Relaxed structures: Immm CsS(101) on R-3m Sb2Te3(0001)

3 cells of CsS(101) on 7 of Sb2Te3(0001), with [010] along [10-10]; the film is strained by +1.2% and −2.6% in the plane and +1.2% along its normal. The learned potential PET-MAD placed the film on the substrate, for up to three pairs of terminations. DFT then relaxed up to 6 Å on each side of the interface, with the rest of the substrate held and the rest of the film rigid, and the same atoms of each slab alone.

The interface (30 Cs, 30 S, 42 Sb and 63 Te atoms), relaxed in r2SCAN+rVV10:
165
Lattice="0 7.4168 0 -14.9872 -3.7084 0 0 0 64.8" pbc="T T F"
Te -12.841 0 6.515
Te -8.559 0 6.515
Te -4.277 0 6.515
Te -14.982 3.709 6.515
Te -10.7 3.709 6.515
Te -6.418 3.709 6.515
Te -2.136 3.709 6.515
Sb -12.842 -2.469 8.206
Sb -14.983 1.239 8.206
Sb -10.701 1.239 8.206
Sb -6.419 1.239 8.206
Sb -2.137 1.239 8.206
Sb -8.56 4.948 8.206
Sb -4.278 4.948 8.206
Te -14.985 -1.234 10.179
Te -10.703 -1.234 10.179
Te -6.421 -1.234 10.179
Te -12.844 2.474 10.179
Te -8.562 2.474 10.179
Te -4.28 2.474 10.179
Te -2.139 6.183 10.179
Sb -12.846 0 12.146
Sb -8.564 0 12.146
Sb -4.282 0 12.146
Sb 0 0 12.146
Sb -10.705 3.708 12.146
Sb -6.423 3.708 12.146
Sb -2.141 3.708 12.146
Te -12.846 -2.472 13.847
Te -10.705 1.236 13.847
Te -6.423 1.236 13.847
Te -2.141 1.236 13.847
Te -8.564 4.944 13.847
Te -4.282 4.944 13.847
Te 0 4.944 13.847
Te -10.705 -1.236 16.876
Te -6.423 -1.236 16.876
Te -12.846 2.472 16.876
Te -8.564 2.472 16.876
Te -4.282 2.472 16.876
Te 0 2.472 16.876
Te -2.141 6.181 16.876
Sb -12.846 0 18.577
Sb -8.564 0 18.577
Sb -4.282 0 18.577
Sb 0 0 18.577
Sb -10.705 3.708 18.577
Sb -6.423 3.708 18.577
Sb -2.141 3.708 18.577
Te -12.846 -2.472 20.551
Te -10.705 1.236 20.551
Te -6.423 1.236 20.551
Te -2.141 1.236 20.551
Te -8.564 4.944 20.551
Te -4.282 4.944 20.551
Te 0 4.944 20.551
Sb -10.705 -1.236 22.525
Sb -6.423 -1.236 22.525
Sb -12.846 2.472 22.525
Sb -8.564 2.472 22.525
Sb -4.282 2.472 22.525
Sb 0 2.472 22.525
Sb -2.141 6.181 22.525
Te -12.846 0 24.226
Te -8.564 0 24.226
Te -4.282 0 24.226
Te 0 0 24.226
Te -10.705 3.708 24.226
Te -6.423 3.708 24.226
Te -2.141 3.708 24.226
Te -12.846 -2.472 27.255
Te -10.705 1.236 27.255
Te -6.423 1.236 27.255
Te -2.141 1.236 27.255
Te -8.564 4.944 27.255
Te -4.282 4.944 27.255
Te 0 4.944 27.255
Sb -10.705 -1.236 28.956
Sb -6.423 -1.236 28.956
Sb -12.846 2.472 28.956
Sb -8.564 2.472 28.956
Sb -4.282 2.472 28.956
Sb 0 2.472 28.956
Sb -2.141 6.181 28.956
Te -14.984 3.705 30.945
Te -10.705 3.697 30.949
Te -12.848 -0.005 30.957
Te -8.57 -0.005 30.954
Te -4.283 -0.014 30.954
Te -6.417 3.702 30.957
Te -2.143 3.702 30.953
Sb -12.862 -2.487 32.909
Sb -10.7 1.215 32.924
Sb -6.428 1.22 32.913
Sb -2.139 1.21 32.91
Sb -8.567 4.941 32.914
Sb -4.289 4.931 32.928
Sb 0 4.959 32.925
Te -10.717 -1.274 34.61
Te -6.443 -1.242 34.631
Te -4.278 2.42 34.593
Te -12.845 2.455 34.636
Te -8.543 2.476 34.611
Te -0.007 2.49 34.587
Te -2.136 6.171 34.651
Cs -14.698 -3.173 37.858
Cs -9.712 0.641 37.877
Cs -4.703 4.418 37.854
S -11.689 -2.05 39.036
S -6.674 1.71 39.037
S -1.702 3.274 39.044
S -6.694 -0.384 39.063
S -11.675 3.273 39.075
S -1.68 5.368 39.064
Cs -13.611 0.598 40.221
Cs -3.617 0.636 40.22
Cs -8.611 4.353 40.219
Cs -7.266 0.666 42.298
Cs -12.264 4.361 42.302
Cs -2.274 4.357 42.301
S -9.147 -2.02 43.493
S -14.236 -0.418 43.509
S -4.244 -0.418 43.509
S -14.143 1.689 43.493
S -4.151 1.689 43.493
S -9.24 3.291 43.509
Cs -11.148 0.619 44.721
Cs -1.157 0.62 44.721
Cs -6.152 4.328 44.721
Cs -14.736 0.651 46.784
Cs -4.745 0.651 46.784
Cs -9.741 4.359 46.784
S -11.737 -0.418 48.006
S -1.745 -0.418 48.006
S -11.643 1.689 47.991
S -1.652 1.689 47.991
S -6.741 3.291 48.006
S -6.648 5.397 47.991
Cs -13.645 -3.089 49.218
Cs -8.649 0.619 49.218
Cs -3.653 4.328 49.218
Cs -12.237 0.651 51.281
Cs -2.246 0.651 51.281
Cs -7.241 4.359 51.281
S -14.14 -2.02 52.488
S -9.238 -0.418 52.503
S -9.144 1.689 52.488
S -14.233 3.291 52.503
S -4.242 3.291 52.503
S -4.149 5.397 52.488
Cs -6.136 0.614 53.73
Cs -11.132 4.322 53.73
Cs -1.14 4.322 53.73
Cs -14.713 -3.063 55.777
Cs -9.717 0.645 55.777
Cs -4.721 4.353 55.777
S -11.657 -2.005 56.983
S -6.66 -0.411 57.007
S -6.661 1.703 56.983
S -11.656 3.297 57.007
S -1.664 3.297 57.007
S -1.665 5.411 56.983
Cs -13.66 0.641 58.157
Cs -3.669 0.641 58.157
Cs -8.665 4.349 58.157

The strained slab of Immm CsS(101) alone (30 Cs and 30 S atoms), relaxed in r2SCAN+rVV10:
60
Lattice="0 7.4168 0 -14.9872 -3.7084 0 0 0 33.6" pbc="T T F"
Cs -14.734 -3.071 6.662
Cs -9.736 0.636 6.669
Cs -4.739 4.342 6.661
S -11.731 -2.016 7.789
S -6.744 -0.424 7.814
S -6.731 1.69 7.79
S -11.743 3.285 7.816
S -1.748 3.285 7.811
S -1.736 5.399 7.787
Cs -13.676 0.637 9.008
Cs -3.683 0.633 9.007
Cs -8.684 4.339 9.007
Cs -7.258 0.665 11.066
Cs -12.255 4.371 11.068
Cs -2.263 4.372 11.063
S -9.148 -2.012 12.275
S -14.237 -0.41 12.291
S -4.245 -0.41 12.291
S -14.144 1.696 12.275
S -4.152 1.696 12.275
S -9.241 3.298 12.291
Cs -11.149 0.627 13.503
Cs -1.158 0.627 13.503
Cs -6.153 4.335 13.503
Cs -14.737 0.658 15.566
Cs -4.746 0.658 15.566
Cs -9.742 4.367 15.566
S -11.738 -0.41 16.788
S -1.746 -0.41 16.788
S -11.645 1.696 16.772
S -1.653 1.696 16.772
S -6.742 3.298 16.788
S -6.649 5.404 16.772
Cs -13.646 -3.082 18
Cs -8.65 0.627 18
Cs -3.654 4.335 18
Cs -12.238 0.658 20.063
Cs -2.247 0.658 20.063
Cs -7.243 4.367 20.063
S -14.141 -2.012 21.269
S -9.239 -0.41 21.285
S -9.146 1.696 21.269
S -14.234 3.298 21.285
S -4.243 3.298 21.285
S -4.15 5.404 21.269
Cs -6.137 0.621 22.512
Cs -11.133 4.33 22.512
Cs -1.141 4.33 22.512
Cs -14.714 -3.056 24.559
Cs -9.718 0.652 24.559
Cs -4.722 4.361 24.559
S -11.658 -1.998 25.765
S -6.661 -0.404 25.789
S -6.662 1.71 25.765
S -11.657 3.304 25.789
S -1.666 3.304 25.789
S -1.666 5.419 25.765
Cs -13.662 0.648 26.939
Cs -3.67 0.648 26.939
Cs -8.666 4.357 26.939
